Relaxed crystal structures

FeAlGe2 (P4/nmm), relaxed in r2SCAN:
{"group": "P4/nmm", "origin": 2, "cell": {"a": 2.852, "c": 15.917}, "sites": [["Fe", "2c", 0.25, 0.25, 0.1458], ["Al", "2c", 0.25, 0.25, 0.9411], ["Ge", "2c", 0.25, 0.25, 0.6051], ["Ge", "2c", 0.25, 0.25, 0.7642]]}

FeAlGe2 (P42/mnm), relaxed in r2SCAN:
{"group": "P4_2/mnm", "cell": {"a": 6.357, "c": 6.438}, "sites": [["Fe", "4f", 0.3398, 0.3398, 0], ["Al", "4c", 0, 0.5, 0], ["Ge", "8j", 0.1531, 0.1531, 0.2649]]}

FeAlGe2 (R-3m), relaxed in r2SCAN:
{"group": "R-3m", "cell": {"a": 4.045, "c": 60.8}, "sites": [["Fe", "6c", 0, 0, 0.3374], ["Al", "6c", 0, 0, 0.0216], ["Fe", "6c", 0, 0, 0.7028], ["Al", "6c", 0, 0, 0.38], ["Ge", "6c", 0, 0, 0.7424], ["Ge", "6c", 0, 0, 0.0926], ["Ge", "6c", 0, 0, 0.1331], ["Ge", "6c", 0, 0, 0.4797]]}

FeAlGe2 (R-3m), relaxed in r2SCAN:
{"group": "R-3m", "cell": {"a": 4.075, "c": 64.327}, "sites": [["Fe", "6c", 0, 0, 0.671], ["Al", "6c", 0, 0, 0.0206], ["Fe", "6c", 0, 0, 0.3655], ["Al", "6c", 0, 0, 0.7119], ["Ge", "6c", 0, 0, 0.7509], ["Ge", "6c", 0, 0, 0.0968], ["Ge", "6c", 0, 0, 0.1351], ["Ge", "6c", 0, 0, 0.4808]]}

FeAlGe2 (P-3m1), relaxed in r2SCAN:
{"group": "P-3m1", "cell": {"a": 4.047, "c": 59.706}, "sites": [["Fe", "2d", "1/3", "2/3", 0.0044], ["Al", "2c", 0, 0, 0.0225], ["Fe", "2d", "2/3", "1/3", 0.0354], ["Al", "2d", "1/3", "2/3", 0.0488], ["Fe", "2c", 0, 0, 0.0652], ["Al", "2d", "2/3", "1/3", 0.0776], ["Fe", "2d", "1/3", "2/3", 0.0899], ["Al", "2c", 0, 0, 0.1067], ["Fe", "2d", "2/3", "1/3", 0.1185], ["Al", "2d", "1/3", "2/3", 0.1321], ["Fe", "2c", 0, 0, 0.1487], ["Al", "2d", "2/3", "1/3", 0.1586], ["Ge", "2c", 0, 0, 0.1887], ["Ge", "2d", "1/3", "2/3", 0.2057], ["Ge", "2d", "1/3", "2/3", 0.2469], ["Ge", "2d", "2/3", "1/3", 0.2605], ["Ge", "2d", "2/3", "1/3", 0.3017], ["Ge", "2c", 0, 0, 0.3152], ["Ge", "2c", 0, 0, 0.3564], ["Ge", "2d", "1/3", "2/3", 0.3699], ["Ge", "2d", "1/3", "2/3", 0.4111], ["Ge", "2d", "2/3", "1/3", 0.4247], ["Ge", "2d", "2/3", "1/3", 0.4659], ["Ge", "2c", 0, 0, 0.4794]]}

FeAlGe2 (P-3m1), relaxed in r2SCAN:
{"group": "P-3m1", "cell": {"a": 4.068, "c": 100.084}, "sites": [["Fe", "2d", "1/3", "2/3", 0.0026], ["Al", "2c", 0, 0, 0.0129], ["Fe", "2d", "2/3", "1/3", 0.0223], ["Al", "2d", "1/3", "2/3", 0.0287], ["Al", "2c", 0, 0, 0.0403], ["Fe", "2d", "2/3", "1/3", 0.0468], ["Al", "2d", "1/3", "2/3", 0.0561], ["Fe", "2c", 0, 0, 0.0664], ["Fe", "2d", "2/3", "1/3", 0.0716], ["Al", "2d", "1/3", "2/3", 0.0819], ["Fe", "2c", 0, 0, 0.0912], ["Al", "2d", "2/3", "1/3", 0.0977], ["Al", "2d", "1/3", "2/3", 0.1092], ["Fe", "2c", 0, 0, 0.1157], ["Al", "2d", "2/3", "1/3", 0.1252], ["Fe", "2d", "1/3", "2/3", 0.1353], ["Fe", "2c", 0, 0, 0.1404], ["Al", "2d", "2/3", "1/3", 0.1512], ["Fe", "2d", "1/3", "2/3", 0.1599], ["Al", "2c", 0, 0, 0.1662], ["Ge", "2d", "1/3", "2/3", 0.1839], ["Ge", "2d", "2/3", "1/3", 0.1941], ["Ge", "2d", "2/3", "1/3", 0.2187], ["Ge", "2c", 0, 0, 0.2267], ["Ge", "2c", 0, 0, 0.2513], ["Ge", "2d", "1/3", "2/3", 0.2593], ["Ge", "2d", "1/3", "2/3", 0.2839], ["Ge", "2d", "2/3", "1/3", 0.2919], ["Ge", "2d", "2/3", "1/3", 0.3165], ["Ge", "2c", 0, 0, 0.3245], ["Ge", "2c", 0, 0, 0.3491], ["Ge", "2d", "1/3", "2/3", 0.3571], ["Ge", "2d", "1/3", "2/3", 0.3817], ["Ge", "2d", "2/3", "1/3", 0.3897], ["Ge", "2d", "2/3", "1/3", 0.4143], ["Ge", "2c", 0, 0, 0.4223], ["Ge", "2c", 0, 0, 0.4468], ["Ge", "2d", "1/3", "2/3", 0.4549], ["Ge", "2d", "1/3", "2/3", 0.4797], ["Ge", "2c", 0, 0, 0.4877]]}

FeAlGe2 (P-3m1), relaxed in r2SCAN:
{"group": "P-3m1", "cell": {"a": 4.045, "c": 20.293}, "sites": [["Fe", "2d", "1/3", "2/3", 0.0129], ["Al", "2c", 0, 0, 0.065], ["Fe", "2d", "2/3", "1/3", 0.107], ["Al", "2d", "1/3", "2/3", 0.1396], ["Ge", "2d", "2/3", "1/3", 0.2257], ["Ge", "2d", "1/3", "2/3", 0.278], ["Ge", "2d", "1/3", "2/3", 0.3996], ["Ge", "2c", 0, 0, 0.4393]]}

FeAlGe2 (Pmma), relaxed in r2SCAN:
{"group": "Pmma", "cell": {"a": 4.059, "b": 4.077, "c": 17.907}, "sites": [["Fe", "2e", 0.25, 0, 0.0339], ["Fe", "2f", 0.75, 0.5, 0.0386], ["Al", "2e", 0.75, 0, 0.1254], ["Al", "2f", 0.25, 0.5, 0.1145], ["Ge", "2e", 0.25, 0, 0.2196], ["Ge", "2f", 0.25, 0.5, 0.3026], ["Ge", "2f", 0.75, 0.5, 0.382], ["Ge", "2e", 0.75, 0, 0.4605]]}

FeAlGe2 (Cmce), relaxed in r2SCAN:
{"group": "Cmce", "cell": {"a": 13.32, "b": 6.057, "c": 6.108}, "sites": [["Fe", "8d", 0.0907, 0, 0], ["Al", "8f", 0, 0.1705, 0.3277], ["Ge", "16g", 0.1604, 0.3517, 0.1507]]}

FeAlGe2 (R-3m), relaxed in r2SCAN:
{"group": "R-3m", "cell": {"a": 4.065, "c": 56.653}, "sites": [["Al", "6c", 0, 0, 0.3439], ["Fe", "6c", 0, 0, 0.0211], ["Al", "6c", 0, 0, 0.7057], ["Fe", "6c", 0, 0, 0.3894], ["Ge", "6c", 0, 0, 0.0645], ["Ge", "6c", 0, 0, 0.4331], ["Ge", "6c", 0, 0, 0.7828], ["Ge", "6c", 0, 0, 0.8261]]}

FeAlGe2 (Cmmm), relaxed in r2SCAN:
{"group": "Cmmm", "cell": {"a": 4.093, "b": 11.076, "c": 2.768}, "sites": [["Fe", "2a", 0, 0, 0], ["Al", "2c", 0.5, 0, 0.5], ["Ge", "4j", 0, 0.179, 0.5]]}
